Relaxed surfaces of HfHg6 (P4/mmm)

Miller indices refer to the conventional cell with roughly a = 4.7 Å, c = 7.5 Å. A slab's termination, or an adsorbate's site, needn't be the most stable one. Unless it was free, the lattice is the bulk crystal's, which may come from another functional.

A (100) slab (6 Hf and 36 Hg atoms), relaxed in r2SCAN with the first 20 atoms held:
42
Lattice="7.2501 0 0 0 9.392 0 0 0 29.0881" pbc="T T F"
Hg 1.929 0 12.196
Hg 5.321 0 12.196
Hg 0 2.348 12.196
Hg 1.929 4.696 12.196
Hg 5.321 4.696 12.196
Hg 0 7.044 12.196
Hf 0 0 14.544
Hg 3.625 0 14.544
Hg 1.929 2.348 14.544
Hg 5.321 2.348 14.544
Hf 0 4.696 14.544
Hg 3.625 4.696 14.544
Hg 1.929 7.044 14.544
Hg 5.321 7.044 14.544
Hg 1.929 0 16.892
Hg 5.321 0 16.892
Hg 0 2.348 16.892
Hg 1.929 4.696 16.892
Hg 5.321 4.696 16.892
Hg 0 7.044 16.892
Hg 0 4.833 7.254
Hg 1.574 0.064 7.413
Hg 5.676 0.064 7.413
Hg 1.767 2.496 9.473
Hg 5.483 2.496 9.473
Hg 1.791 7.088 9.501
Hg 5.459 7.088 9.501
Hg 3.625 4.797 9.632
Hg 3.625 0.159 9.821
Hf 0 0.08 9.999
Hf 0 4.782 10.098
Hf 0 0.086 18.99
Hf 0 4.776 19.089
Hg 3.625 4.855 19.267
Hg 3.625 0.101 19.456
Hg 1.791 2.392 19.587
Hg 5.459 2.392 19.587
Hg 1.767 7.192 19.615
Hg 5.483 7.192 19.615
Hg 1.574 4.76 21.675
Hg 5.676 4.76 21.675
Hg 0 0.137 21.834

A (100) slab (3 Hf and 18 Hg atoms), relaxed in r2SCAN with the first 7 atoms held:
21
Lattice="4.696 0 0 0 7.2501 0 0 0 26.7401" pbc="T T F"
Hf 0 0 12.196
Hg 2.348 1.929 12.196
Hg 0 3.625 12.196
Hg 2.348 5.321 12.196
Hg 2.348 0 14.544
Hg 0 1.929 14.544
Hg 0 5.321 14.544
Hg 2.348 1.734 7.043
Hg 0 3.625 6.97
Hg 2.348 5.517 7.043
Hf 0 0 7.847
Hg 0 2.126 9.733
Hg 0 5.124 9.733
Hg 2.348 0 9.808
Hf 0 0 16.71
Hg 0 3.625 16.958
Hg 2.348 1.777 17.212
Hg 2.348 5.473 17.212
Hg 0 1.558 19.416
Hg 0 5.692 19.416
Hg 2.348 0 20.893

A (101) slab (8 Hf and 48 Hg atoms), relaxed in r2SCAN with the first 24 atoms held:
56
Lattice="8.6381 0 0 0 9.392 0 0 0 30.7658" pbc="T T F"
Hg 1.913 2.348 12.363
Hg 1.913 7.044 12.363
Hg 6.428 0 12.49
Hg 6.428 4.696 12.49
Hf 3.532 0 13.412
Hf 3.532 4.696 13.412
Hg 0.636 0 14.334
Hg 0.636 4.696 14.334
Hg 5.151 2.348 14.461
Hg 5.151 7.044 14.461
Hg 6.575 0 15.383
Hg 2.256 2.348 15.383
Hg 6.575 4.696 15.383
Hg 2.256 7.044 15.383
Hg 7.998 2.348 16.305
Hg 7.998 7.044 16.305
Hg 3.875 0 16.432
Hg 3.875 4.696 16.432
Hf 0.979 0 17.354
Hf 0.979 4.696 17.354
Hg 6.722 0 18.276
Hg 6.722 4.696 18.276
Hg 2.599 2.348 18.402
Hg 2.599 7.044 18.402
Hg 5.636 2.311 7.555
Hg 5.075 5.606 7.685
Hg 2.436 7.038 7.685
Hg 5.048 8.517 7.742
Hg 8.522 5.53 8.15
Hg 8.534 8.569 8.154
Hg 2.86 2.858 8.668
Hg 0.183 2.341 9.293
Hf 6.562 0.627 9.731
Hf 6.517 4.078 9.711
Hg 6.654 7.048 10.386
Hg 3.772 5.32 10.546
Hg 3.716 8.911 10.501
Hg 0.498 0.001 11.234
Hg 0.466 4.694 11.241
Hg 4.8 2.356 11.371
Hg 8.35 7.052 19.394
Hg 4.014 4.697 19.532
Hg 4.045 9.39 19.525
Hg 0.739 0.624 20.22
Hg 0.796 4.215 20.265
Hg 6.496 2.352 20.38
Hf 6.587 5.323 21.035
Hf 6.633 8.774 21.055
Hg 4.328 7.037 21.473
Hg 1.651 7.554 22.098
Hg 4.628 0.834 22.616
Hg 4.616 3.873 22.611
Hg 8.101 3.821 23.024
Hg 8.075 0.91 23.081
Hg 2.075 2.342 23.08
Hg 7.514 7.007 23.211

A (110) slab (4 Hf and 24 Hg atoms), relaxed in r2SCAN with the first 10 atoms held:
28
Lattice="7.2501 0 0 0 6.6412 0 0 0 28.2824" pbc="T T F"
Hf 0 0 12.481
Hg 3.625 0 12.481
Hg 0 3.321 12.481
Hg 1.929 1.66 14.141
Hg 5.321 1.66 14.141
Hg 1.929 4.981 14.141
Hg 5.321 4.981 14.141
Hg 0 0 15.801
Hf 0 3.321 15.801
Hg 3.625 3.321 15.801
Hg 1.688 1.927 7.437
Hg 5.562 1.927 7.437
Hg 0 5.829 7.879
Hf 0 3.33 9.431
Hg 3.625 3.434 9.362
Hg 1.789 5.252 10.56
Hg 5.461 5.252 10.56
Hg 1.815 1.518 10.672
Hg 5.435 1.518 10.672
Hg 1.815 4.839 17.611
Hg 5.435 4.839 17.611
Hg 1.789 1.932 17.722
Hg 5.461 1.932 17.722
Hf 0 0.01 18.852
Hg 3.625 0.113 18.92
Hg 0 2.508 20.403
Hg 1.688 5.248 20.845
Hg 5.562 5.248 20.845

A (102) slab (10 Hf and 60 Hg atoms), relaxed in r2SCAN with the first 20 atoms held:
70
Lattice="4.696 0 0 0 23.7297 0 0 0 29.5326" pbc="T T F"
Hg 2.348 7.682 13.239
Hg 2.348 19.546 13.239
Hg 2.348 10.719 13.332
Hg 2.348 22.584 13.332
Hg 2.348 1.892 13.424
Hg 2.348 13.757 13.424
Hg 0 5.823 14.674
Hg 0 17.688 14.674
Hg 0 2.928 14.766
Hf 0 8.86 14.766
Hg 0 14.793 14.766
Hf 0 20.725 14.766
Hg 0 0.033 14.859
Hg 0 11.898 14.859
Hg 2.348 3.964 16.109
Hg 2.348 15.829 16.109
Hg 2.348 7.002 16.201
Hg 2.348 18.867 16.201
Hg 2.348 10.039 16.294
Hg 2.348 21.904 16.294
Hg 2.348 6.417 8.048
Hg 2.348 18.407 8.065
Hg 2.348 9.679 8.168
Hg 2.348 15.373 8.327
Hg 2.348 3.388 8.358
Hg 0 19.962 8.78
Hg 0 7.96 8.881
Hg 0 22.719 9.044
Hg 0 13.945 9.109
Hg 0 1.952 9.153
Hf 0 4.993 9.266
Hg 0 10.98 9.281
Hf 0 16.973 9.275
Hg 2.348 0.571 10.373
Hg 2.348 12.553 10.367
Hg 2.348 5.221 10.978
Hg 2.348 17.135 10.979
Hg 0 18.638 11.744
Hg 0 21.455 11.732
Hg 0 3.486 11.816
Hg 0 6.716 11.753
Hg 0 9.55 11.801
Hg 0 15.382 11.815
Hf 0 0.599 12.067
Hf 0 12.467 12.055
Hf 0 5.258 17.466
Hf 0 17.119 17.478
Hg 0 2.37 17.717
Hg 0 14.203 17.718
Hg 0 20.036 17.731
Hg 0 8.13 17.801
Hg 0 10.948 17.788
Hg 0 22.87 17.779
Hg 2.348 0.635 18.555
Hg 2.348 12.451 18.554
Hg 2.348 5.285 19.159
Hg 2.348 17.032 19.165
Hf 0 0.863 20.267
Hf 0 12.613 20.258
Hg 0 18.606 20.252
Hg 0 3.905 20.379
Hg 0 15.64 20.424
Hg 0 6.867 20.489
Hg 0 21.626 20.651
Hg 0 9.624 20.752
Hg 2.348 2.468 21.175
Hg 2.348 14.212 21.206
Hg 2.348 19.907 21.364
Hg 2.348 11.179 21.467
Hg 2.348 23.168 21.485
